Relaxed structures from a DFT study of H2O adsorbed on bare monoclinic WO3(001)

They can include metastable forms and reference structures, such as a clean host or a free molecule. Learned potentials proposed many of the starting structures, and made any amorphous part.

A slab (H2O97W32), relaxed in r2SCAN+rVV10 with the first 64 atoms held:
131
Lattice="10.4162 0 0 -0.0416 10.4161 0 0 0 33" pbc="T T F"
O 4.424 1.112 5
O 9.318 1.441 5.007
O 9.612 6.32 5
O 4.089 6.649 5.007
W 4.149 1.048 6.661
W 9.277 1.123 6.662
O 8.126 4.812 6.746
O 2.88 4.854 6.699
W 4.048 6.331 6.662
W 9.336 6.256 6.661
O 2.897 10.02 6.746
O 8.067 10.062 6.699
O 2.665 2.281 6.782
O 5.561 5.127 6.781
O 7.852 7.489 6.782
O 0.332 10.335 6.781
O 7.856 2.3 7.171
O 0.109 2.528 7.24
O 5.28 2.561 7.194
O 0.368 5.108 7.168
O 2.628 7.508 7.171
O 5.297 7.737 7.24
O 0.051 7.769 7.194
O 5.555 10.316 7.168
W 1.564 3.659 7.407
W 6.673 3.763 7.408
W 6.751 8.867 7.407
W 1.444 8.971 7.408
O 9.296 0.739 8.964
O 3.805 1.02 8.976
O 4.067 5.947 8.964
O 8.992 6.228 8.976
O 1.916 3.687 9.095
O 6.723 4.072 9.104
O 7.103 8.895 9.095
O 1.494 9.28 9.104
W 4.215 0.994 10.665
W 9.344 1.102 10.664
O 0.459 2.131 10.727
O 5.624 2.179 10.667
O 8.207 2.538 10.728
O 0.05 4.708 10.725
W 9.402 6.202 10.665
W 4.115 6.31 10.664
O 5.646 7.339 10.727
O 0.395 7.387 10.667
O 2.978 7.746 10.728
O 5.237 9.916 10.725
O 3.039 2.491 11.233
O 5.211 4.751 11.222
O 2.626 5.152 11.223
O 8.226 7.699 11.233
O -0.018 9.959 11.222
O 7.813 10.36 11.223
W 1.601 3.622 11.293
W 6.707 3.693 11.293
O 7.883 5.107 11.284
W 6.788 8.83 11.293
W 1.478 8.902 11.293
O 2.654 10.315 11.284
O 4.554 1.029 12.857
O 9.432 1.367 12.868
O 9.741 6.237 12.857
O 4.203 6.575 12.868
O 6.739 3.247 12.976
O 1.199 3.594 12.988
O 1.507 8.457 12.975
O 6.381 8.801 12.986
W 4.139 0.989 14.546
O 3.063 4.72 14.545
W 4.236 6.129 14.548
W 9.328 6.204 14.547
O 8.238 9.937 14.549
W 9.464 0.919 14.561
O 2.717 2.135 14.599
O 8.315 4.678 14.606
O 5.738 5.083 14.597
O 7.904 7.35 14.591
O 3.086 9.875 14.599
O 0.509 10.289 14.625
O 7.972 2.099 15.131
O 5.293 2.487 15.119
O 0.478 5.129 15.118
O 2.737 7.284 15.113
O 0.064 7.7 15.125
O 5.66 10.333 15.123
O 0.141 2.444 15.19
W 6.813 3.514 15.166
W 1.535 3.633 15.169
O 5.316 7.647 15.181
W 1.594 8.714 15.178
W 6.718 8.835 15.172
O 9.45 0.53 16.741
O 3.802 0.923 16.726
O 4.236 5.727 16.749
O 8.998 6.16 16.726
O 1.985 3.636 16.855
O 6.833 3.933 16.858
O 7.138 8.799 16.858
O 1.677 9.075 16.876
W 9.542 0.864 18.45
W 4.176 0.96 18.409
O 8.298 2.37 18.43
W 4.308 6.039 18.446
W 9.364 6.188 18.41
O 0.52 2.079 18.458
O 5.632 2.084 18.555
O 0.157 4.726 18.61
O 0.419 7.29 18.587
O 5.672 7.253 18.638
O 5.327 9.916 18.637
O 3.096 7.491 18.697
O 3.082 2.332 19.038
O 8.281 7.566 19.047
O 0.177 9.887 18.997
W 6.944 3.462 19.083
W 1.599 3.582 19.098
O 5.391 4.673 19.098
O 2.82 4.997 19.141
O 8.064 4.984 19.126
O 7.973 10.255 19.051
W 1.688 8.682 19.169
W 6.797 8.812 19.152
O 2.842 10.168 19.154
O 9.517 1.417 20.676
O 7.042 3.011 20.723
O 1.185 3.386 20.743
O 1.603 8.382 20.827
O 6.517 8.751 20.816
H 10.205 2.06 20.93
H 8.669 1.792 20.973
